Relaxed structures from a DFT study of gaseous SiCl2(PH3); name: dichloro(phosphine)silicon

They can include metastable forms and fragments. An ion may have rearranged or come apart. Learned potentials proposed many of the starting structures.

The neutral form of SiCl2(PH3) (2 Cl, 3 H, 1 P and 1 Si atoms, singlet), relaxed in ωB97X-D3(BJ):
7
pbc="F F F"
Si 0.179 1.497 0.88
Cl 2.206 0.856 0.623
Cl -0.259 2.166 -1.107
P -0.426 -0.702 0.076
H -0.147 -1.813 0.891
H 0.219 -1.058 -1.116
H -1.772 -0.947 -0.247

The cation of SiCl2(PH3) (2 Cl, 3 H, 1 P and 1 Si atoms, charge +1, doublet), relaxed in ωB97X-D3(BJ):
7
pbc="F F F"
Si 0.221 1.287 0.642
Cl 2.202 1.101 0.887
Cl -0.351 2.432 -0.9
P -0.404 -0.832 -0.043
H -0.097 -1.807 0.914
H 0.212 -1.251 -1.232
H -1.782 -0.93 -0.267

The anion of SiCl2(PH3) (2 Cl, 3 H, 1 P and 1 Si atoms, charge -1, doublet), relaxed in ωB97X-D3(BJ):
7
pbc="F F F"
Si 0.762 1.993 0.534
Cl 2.488 0.621 0.621
Cl 0.492 1.985 -1.656
P -1.233 -0.92 0.55
H -1.144 -0.299 -0.714
H -1.516 -2.212 0
H 0.151 -1.168 0.664

The neutral form of SiCl(PH3) (1 Cl, 3 H, 1 P and 1 Si atoms, doublet), relaxed in ωB97X-D3(BJ):
6
pbc="F F F"
Si -0.167 0.188 1.919
Cl -1.966 1.047 1.107
P 0.416 -0.225 -0.289
H -0.441 -1.044 -1.049
H 1.654 -0.847 -0.531
H 0.503 0.88 -1.157

The cation of SiCl(PH3) (1 Cl, 3 H, 1 P and 1 Si atoms, charge +1, singlet), relaxed in ωB97X-D3(BJ):
6
pbc="F F F"
Si -0.268 0.253 1.934
Cl -1.977 1.049 1.199
P 0.464 -0.253 -0.366
H -0.453 -1.068 -1.046
H 1.701 -0.883 -0.562
H 0.533 0.902 -1.159

The anion of SiCl(PH3) (1 Cl, 3 H, 1 P and 1 Si atoms, charge -1, singlet), relaxed in ωB97X-D3(BJ):
6
pbc="F F F"
Si 0.177 -0.028 1.843
Cl -1.836 1.015 1.611
P 0.315 -0.176 -0.333
H -0.57 -0.916 -1.197
H 1.526 -0.82 -0.664
H 0.388 0.925 -1.259
